Relaxed structures from a DFT study of the gas-phase ligand exchange NbH3Cp2 + Al(CH3)3 → NbH2(CH3)Cp2 + AlH(CH3)2

They can include metastable forms and fragments. Learned potentials proposed many of the starting structures.

A free molecule (10 C, 13 H and 1 Nb atoms, singlet), relaxed in ωB97X-D3(BJ):
24
pbc="F F F"
Nb 0.338 0.101 -0.143
C 0.769 0.8 2.103
H 1.525 0.322 2.721
C 0.976 1.918 1.244
H 1.92 2.435 1.085
C -0.276 2.268 0.66
H -0.456 3.104 -0.013
C -1.242 1.341 1.12
H -2.298 1.331 0.851
C -0.596 0.433 2.014
H -1.072 -0.39 2.545
C 0.635 -1.439 -1.924
H 1.529 -1.408 -2.543
C -0.583 -0.746 -2.181
H -0.784 -0.102 -3.035
C -1.485 -1.053 -1.133
H -2.501 -0.674 -1.033
C -0.836 -1.96 -0.241
H -1.27 -2.393 0.659
C 0.466 -2.212 -0.739
H 1.203 -2.881 -0.301
H 1.884 0.563 -0.799
H 1.765 -0.638 0.486
H 0.391 1.282 -1.401

The reactants' complex (1 Al, 13 C, 22 H and 1 Nb atoms, singlet), relaxed in ωB97X-D3(BJ):
37
pbc="F F F"
Nb -0.545 1.038 -0.466
C -1.303 2.543 1.195
H -2.336 2.886 1.207
C -0.792 1.396 1.876
H -1.366 0.697 2.483
C 0.596 1.325 1.627
H 1.28 0.573 2.01
C 0.948 2.402 0.764
H 1.947 2.617 0.391
C -0.226 3.177 0.524
H -0.279 4.099 -0.049
C -1.283 -0.183 -2.355
H -0.619 -0.363 -3.197
C -2.168 0.925 -2.2
H -2.316 1.732 -2.915
C -2.842 0.768 -0.962
H -3.585 1.449 -0.55
C -2.4 -0.452 -0.365
H -2.728 -0.859 0.59
C -1.458 -1.045 -1.235
H -0.94 -1.987 -1.075
H 0.785 1.222 -1.57
H 0.746 -0.157 -0.399
H -0.424 2.307 -1.602
Al 1.419 -1.648 0.344
C 1.538 -2.776 -1.28
H 1.689 -2.173 -2.193
H 2.419 -3.438 -1.198
H 0.672 -3.436 -1.462
C 0.138 -2.223 1.744
H 0.531 -3.142 2.22
H -0.864 -2.483 1.362
H 0.002 -1.492 2.56
C 3.156 -0.923 0.96
H 3.919 -1.721 0.908
H 3.517 -0.107 0.309
H 3.172 -0.548 1.998
